Relaxed structures: F-43m AlSb(110) on Pnma GeSe(001)

3 cells of AlSb(110) on 2 of GeSe(001), with [1-1-2] along [010]; the film is strained by +2.1% and +0.3% in the plane and −0.6% along its normal. The learned potential PET-MAD placed the film on the substrate, for up to three pairs of terminations. DFT then relaxed up to 6 Å on each side of the interface, with the rest of the substrate held and the rest of the film rigid, and the same atoms of each slab alone.

The interface (33 Al, 40 Ge, 33 Sb and 40 Se atoms), relaxed in r2SCAN+rVV10:
146
Lattice="7.5709 0 0 0 10.9043 0 0 0 60.48" pbc="T T F"
Ge 2.84 0.512 6.881
Ge 6.625 0.512 6.881
Se 0.948 1.534 8.241
Se 4.733 1.534 8.241
Se 2.836 9.196 8.162
Se 6.622 9.196 8.162
Ge 0.944 4.102 8.706
Ge 4.729 4.102 8.706
Ge 0.943 9.579 9.842
Ge 4.728 9.579 9.842
Se 2.836 3.809 10.375
Se 6.622 3.809 10.375
Se 0.948 7.088 10.456
Se 4.733 7.088 10.456
Ge 2.839 1.29 11.027
Ge 6.625 1.29 11.027
Ge 2.841 6.818 12.152
Ge 6.627 6.818 12.152
Se 0.946 1.612 12.713
Se 4.732 1.612 12.713
Se 2.839 9.292 12.816
Se 6.625 9.292 12.816
Ge 0.946 4.108 13.296
Ge 4.732 4.108 13.296
Ge 0.946 9.56 14.519
Ge 4.732 9.56 14.519
Se 2.839 3.84 14.999
Se 6.625 3.84 14.999
Se 0.946 7.064 15.102
Se 4.732 7.064 15.102
Ge 2.839 1.344 15.582
Ge 6.625 1.344 15.582
Ge 2.839 6.796 16.804
Ge 6.625 6.796 16.804
Se 0.946 1.612 17.284
Se 4.732 1.612 17.284
Se 2.839 9.292 17.388
Se 6.625 9.292 17.388
Ge 0.946 4.108 17.867
Ge 4.732 4.108 17.867
Ge 0.946 9.56 19.09
Ge 4.732 9.56 19.09
Se 2.839 3.84 19.57
Se 6.625 3.84 19.57
Se 0.946 7.064 19.673
Se 4.732 7.064 19.673
Ge 2.839 1.344 20.153
Ge 6.625 1.344 20.153
Ge 2.839 6.796 21.375
Ge 6.625 6.796 21.375
Se 0.946 1.612 21.855
Se 4.732 1.612 21.855
Se 2.839 9.292 21.959
Se 6.625 9.292 21.959
Ge 0.946 4.108 22.438
Ge 4.732 4.108 22.438
Ge 0.946 9.56 23.661
Ge 4.732 9.56 23.661
Se 2.839 3.84 24.141
Se 6.625 3.84 24.141
Se 0.98 7.046 24.179
Se 4.744 7.053 24.224
Ge 2.798 1.364 24.738
Ge 6.62 1.361 24.825
Ge 6.665 6.729 25.878
Ge 2.847 6.792 25.903
Se 2.84 9.302 26.431
Se 0.971 1.595 26.532
Se 4.653 1.58 26.467
Se 6.689 9.273 26.469
Ge 4.838 3.994 27.28
Ge 0.706 3.961 27.455
Ge 4.728 9.601 28.136
Ge 1.002 9.557 28.164
Se 4.846 7.016 28.534
Se 0.91 6.968 28.677
Se 2.85 3.803 28.898
Se 6.422 2.998 29.041
Ge 2.914 6.116 29.797
Ge 6.6 7.803 30.244
Sb 1.31 2.094 31.54
Sb 3.639 9.404 31.535
Al 6.448 3.143 31.553
Sb 6.067 5.793 31.943
Al 3.58 6.807 32.138
Al 1.347 10.484 32.248
Sb 4.909 2.159 33.681
Al 2.333 2.93 33.843
Al 4.772 10.351 33.786
Sb 2.23 5.637 34.042
Sb 7.271 9.356 33.96
Al 7.355 6.678 34.067
Al 6.088 2.98 35.989
Sb 3.578 9.407 36.02
Sb 1.066 2.101 36.053
Sb 6.048 5.689 36.134
Al 3.567 6.692 36.094
Al 1.049 10.319 36.087
Sb 4.825 2.099 38.227
Al 2.31 3.029 38.226
Sb 2.302 5.734 38.227
Al 7.357 6.664 38.226
Sb 7.349 9.369 38.227
Al 4.833 10.299 38.226
Sb 1.04 2.099 40.393
Al 6.095 3.029 40.393
Sb 6.087 5.734 40.393
Al 3.572 6.664 40.393
Sb 3.563 9.369 40.393
Al 1.048 10.299 40.393
Sb 4.825 2.099 42.56
Al 2.31 3.029 42.56
Sb 2.302 5.734 42.56
Al 7.357 6.664 42.56
Sb 7.349 9.369 42.56
Al 4.833 10.299 42.56
Sb 1.04 2.099 44.727
Al 6.095 3.029 44.726
Sb 6.087 5.734 44.727
Al 3.572 6.664 44.726
Sb 3.563 9.369 44.727
Al 1.048 10.299 44.726
Sb 4.825 2.099 46.893
Al 2.31 3.029 46.893
Sb 2.302 5.734 46.893
Al 7.357 6.664 46.893
Sb 7.349 9.369 46.893
Al 4.833 10.299 46.893
Al 6.104 3.039 49.044
Al 3.58 6.674 49.044
Al 1.056 10.309 49.044
Sb 1.058 2.112 49.074
Sb 6.105 5.747 49.074
Sb 3.582 9.381 49.074
Sb 4.799 2.085 51.193
Sb 2.275 5.72 51.193
Sb 7.322 9.355 51.193
Al 2.281 3.016 51.307
Al 7.328 6.651 51.307
Al 4.805 10.286 51.307
Al 6.473 3.303 52.829
Al 3.95 6.938 52.829
Al 1.426 10.572 52.829
Sb 1.185 2.199 53.608
Sb 6.232 5.834 53.608
Sb 3.708 9.469 53.608

The strained slab of F-43m AlSb(110) alone (33 Al and 33 Sb atoms), relaxed in r2SCAN+rVV10:
66
Lattice="7.5709 0 0 0 10.9043 0 0 0 35.84" pbc="T T F"
Sb 1.204 2.189 6.873
Sb 6.25 5.824 6.874
Sb 3.727 9.458 6.874
Al 6.491 3.291 7.647
Al 3.965 6.924 7.649
Al 1.442 10.56 7.648
Al 2.294 3.013 9.173
Al 7.341 6.647 9.173
Al 4.818 10.281 9.174
Sb 4.814 2.08 9.288
Sb 2.291 5.716 9.29
Sb 7.339 9.351 9.289
Sb 1.062 2.117 11.407
Al 6.109 3.045 11.438
Sb 6.109 5.751 11.407
Al 3.585 6.68 11.438
Sb 3.585 9.387 11.407
Al 1.061 10.315 11.438
Sb 4.823 2.11 13.586
Al 2.307 3.04 13.585
Sb 2.299 5.745 13.586
Al 7.354 6.675 13.585
Sb 7.346 9.38 13.586
Al 4.831 10.309 13.585
Sb 1.037 2.11 15.752
Al 6.093 3.04 15.752
Sb 6.085 5.745 15.752
Al 3.569 6.675 15.752
Sb 3.561 9.38 15.752
Al 1.046 10.309 15.752
Sb 4.823 2.11 17.919
Al 2.307 3.04 17.919
Sb 2.299 5.745 17.919
Al 7.354 6.675 17.919
Sb 7.346 9.38 17.919
Al 4.831 10.309 17.919
Sb 1.037 2.11 20.085
Al 6.093 3.04 20.085
Sb 6.085 5.745 20.085
Al 3.569 6.675 20.085
Sb 3.561 9.38 20.085
Al 1.046 10.309 20.085
Sb 4.823 2.11 22.252
Al 2.307 3.04 22.252
Sb 2.299 5.745 22.252
Al 7.354 6.675 22.252
Sb 7.346 9.38 22.252
Al 4.831 10.309 22.252
Sb 1.055 2.123 24.433
Al 6.101 3.05 24.403
Sb 6.103 5.757 24.433
Al 3.577 6.685 24.403
Sb 3.579 9.392 24.433
Al 1.054 10.32 24.403
Sb 4.796 2.096 26.552
Sb 2.273 5.731 26.552
Sb 7.32 9.366 26.552
Al 2.278 3.027 26.666
Al 7.326 6.662 26.666
Al 4.802 10.296 26.666
Al 6.471 3.314 28.188
Al 3.947 6.949 28.188
Al 1.423 10.583 28.188
Sb 1.182 2.21 28.967
Sb 6.229 5.845 28.967
Sb 3.705 9.48 28.967
